Relaxed structures: Pd2InPb3

In Pd2InPb3, every In atom was replaced by Al, Ga or Zr. Each began in the structure of Pd2InPb3, and the atoms and the lattice relaxed within its symmetry.

Pd2InPb3 (Fmm2), relaxed in PBEsol (our DFT code):
{"group": "Fmm2", "cell": {"a": 5.773, "b": 9.496, "c": 9.687}, "sites": [["In", "4a", 0, 0, 0.6708], ["Pb", "4a", 0, 0, 0.3446], ["Pb", "8c", 0, 0.1639, 0.9979], ["Pd", "8b", 0.25, 0.25, 0.2444]]}

Pd2InPb3 (Fmm2), relaxed in optPBE-vdW (VASP):
{"group": "Fmm2", "cell": {"a": 5.929, "b": 9.728, "c": 9.952}, "sites": [["In", "4a", 0, 0, 0.6722], ["Pb", "4a", 0, 0, 0.345], ["Pb", "8c", 0, 0.1641, 0.9976], ["Pd", "8b", 0.25, 0.25, 0.2438]]}

Pd2InPb3 (Fmm2), relaxed in HSE06 (our DFT code):
{"group": "Fmm2", "cell": {"a": 5.814, "b": 9.597, "c": 9.758}, "sites": [["In", "4a", 0, 0, 0.6703], ["Pb", "4a", 0, 0, 0.3448], ["Pb", "8c", 0, 0.1633, 0.9981], ["Pd", "8b", 0.25, 0.25, 0.2443]]}

Pd2InPb3 (Fmm2), relaxed in HSEsol (our DFT code):
{"group": "Fmm2", "cell": {"a": 5.743, "b": 9.488, "c": 9.612}, "sites": [["In", "4a", 0, 0, 0.6697], ["Pb", "4a", 0, 0, 0.3448], ["Pb", "8c", 0, 0.163, 0.9981], ["Pd", "8b", 0.25, 0.25, 0.2447]]}

Pd2AlPb3 (Fmm2), relaxed in optPBE-vdW (VASP):
{"group": "Fmm2", "cell": {"a": 5.883, "b": 9.242, "c": 10.142}, "sites": [["Al", "4a", 0, 0, 0.6893], ["Pb", "4a", 0, 0, 0.3492], ["Pb", "8c", 0, 0.1682, 0.9958], ["Pd", "8b", 0.25, 0.25, 0.235]]}

Pd2AlPb3 (Fmm2), relaxed in r2SCAN (our DFT code):
{"group": "Fmm2", "cell": {"a": 5.798, "b": 9.216, "c": 9.809}, "sites": [["Al", "4a", 0, 0, 0.685], ["Pb", "4a", 0, 0, 0.3494], ["Pb", "8c", 0, 0.1666, 0.9957], ["Pd", "8b", 0.25, 0.25, 0.2371]]}

Pd2AlPb3 (Fmm2), relaxed in HSEsol (our DFT code):
{"group": "Fmm2", "cell": {"a": 5.695, "b": 9.185, "c": 9.59}, "sites": [["Al", "4a", 0, 0, 0.6785], ["Pb", "4a", 0, 0, 0.3506], ["Pb", "8c", 0, 0.1638, 0.9963], ["Pd", "8b", 0.25, 0.25, 0.2392]]}

Pd2GaPb3 (Fmm2), relaxed in optPBE-vdW (VASP):
{"group": "Fmm2", "cell": {"a": 5.88, "b": 9.507, "c": 9.887}, "sites": [["Ga", "4a", 0, 0, 0.6807], ["Pb", "4a", 0, 0, 0.3504], ["Pb", "8c", 0, 0.1643, 0.9957], ["Pd", "8b", 0.25, 0.25, 0.2388]]}

Pd2GaPb3 (Fmm2), relaxed in r2SCAN (our DFT code):
{"group": "Fmm2", "cell": {"a": 5.806, "b": 9.313, "c": 9.725}, "sites": [["Ga", "4a", 0, 0, 0.6821], ["Pb", "4a", 0, 0, 0.35], ["Pb", "8c", 0, 0.1652, 0.9956], ["Pd", "8b", 0.25, 0.25, 0.2384]]}

Pd2GaPb3 (Fmm2), relaxed in HSEsol (our DFT code):
{"group": "Fmm2", "cell": {"a": 5.696, "b": 9.262, "c": 9.546}, "sites": [["Ga", "4a", 0, 0, 0.6766], ["Pb", "4a", 0, 0, 0.35], ["Pb", "8c", 0, 0.1632, 0.9964], ["Pd", "8b", 0.25, 0.25, 0.2402]]}

Pd2ZrPb3 (Fmm2), relaxed in optPBE-vdW (VASP):
{"group": "Fmm2", "cell": {"a": 6.009, "b": 9.733, "c": 9.536}, "sites": [["Pb", "4a", 0, 0, 0.147], ["Pb", "8c", 0, 0.1628, 0.5061], ["Pd", "8b", 0.25, 0.25, 0.2652], ["Zr", "4a", 0, 0, 0.8103]]}

Pd2ZrPb3 (Fmm2), relaxed in r2SCAN (our DFT code):
{"group": "Fmm2", "cell": {"a": 5.973, "b": 9.705, "c": 9.277}, "sites": [["Pb", "4a", 0, 0, 0.149], ["Pb", "8c", 0, 0.1633, 0.5065], ["Pd", "8b", 0.25, 0.25, 0.2663], ["Zr", "4a", 0, 0, 0.8055]]}

Pd2ZrPb3 (Fmm2), relaxed in HSE06 (our DFT code):
{"group": "Fmm2", "cell": {"a": 5.938, "b": 9.673, "c": 9.258}, "sites": [["Pb", "4a", 0, 0, 0.1487], ["Pb", "8c", 0, 0.1624, 0.5062], ["Pd", "8b", 0.25, 0.25, 0.2651], ["Zr", "4a", 0, 0, 0.8086]]}

Pd2ZrPb3 (Fmm2), relaxed in HSEsol (our DFT code):
{"group": "Fmm2", "cell": {"a": 5.858, "b": 9.578, "c": 9.167}, "sites": [["Pb", "4a", 0, 0, 0.149], ["Pb", "8c", 0, 0.1618, 0.506], ["Pd", "8b", 0.25, 0.25, 0.2643], ["Zr", "4a", 0, 0, 0.8102]]}

Pd2AlPb3 (Fmm2), held on the lattice of Pd2InPb3, relaxed in PBEsol (our DFT code):
{"group": "Fmm2", "cell": {"a": 5.773, "b": 9.496, "c": 9.687}, "sites": [["Al", "4a", 0, 0, 0.6839], ["Pb", "4a", 0, 0, 0.3488], ["Pb", "8c", 0, 0.1637, 0.9952], ["Pd", "8b", 0.25, 0.25, 0.2384]]}

Pd2AlPb3 (Fmm2), held on the lattice of Pd2InPb3, relaxed in optPBE-vdW (VASP):
{"group": "Fmm2", "cell": {"a": 5.929, "b": 9.727, "c": 9.953}, "sites": [["Al", "4a", 0, 0, 0.688], ["Pb", "4a", 0, 0, 0.3496], ["Pb", "8c", 0, 0.1641, 0.9944], ["Pd", "8b", 0.25, 0.25, 0.2368]]}

Pd2AlPb3 (Fmm2), held on the lattice of Pd2InPb3, relaxed in r2SCAN (our DFT code):
{"group": "Fmm2", "cell": {"a": 5.856, "b": 9.553, "c": 9.777}, "sites": [["Al", "4a", 0, 0, 0.6895], ["Pb", "4a", 0, 0, 0.3481], ["Pb", "8c", 0, 0.1649, 0.9943], ["Pd", "8b", 0.25, 0.25, 0.2369]]}

Pd2AlPb3 (Fmm2), held on the lattice of Pd2InPb3, relaxed in HSEsol (our DFT code):
{"group": "Fmm2", "cell": {"a": 5.741, "b": 9.489, "c": 9.615}, "sites": [["Al", "4a", 0, 0, 0.6814], ["Pb", "4a", 0, 0, 0.3503], ["Pb", "8c", 0, 0.1627, 0.9954], ["Pd", "8b", 0.25, 0.25, 0.2388]]}
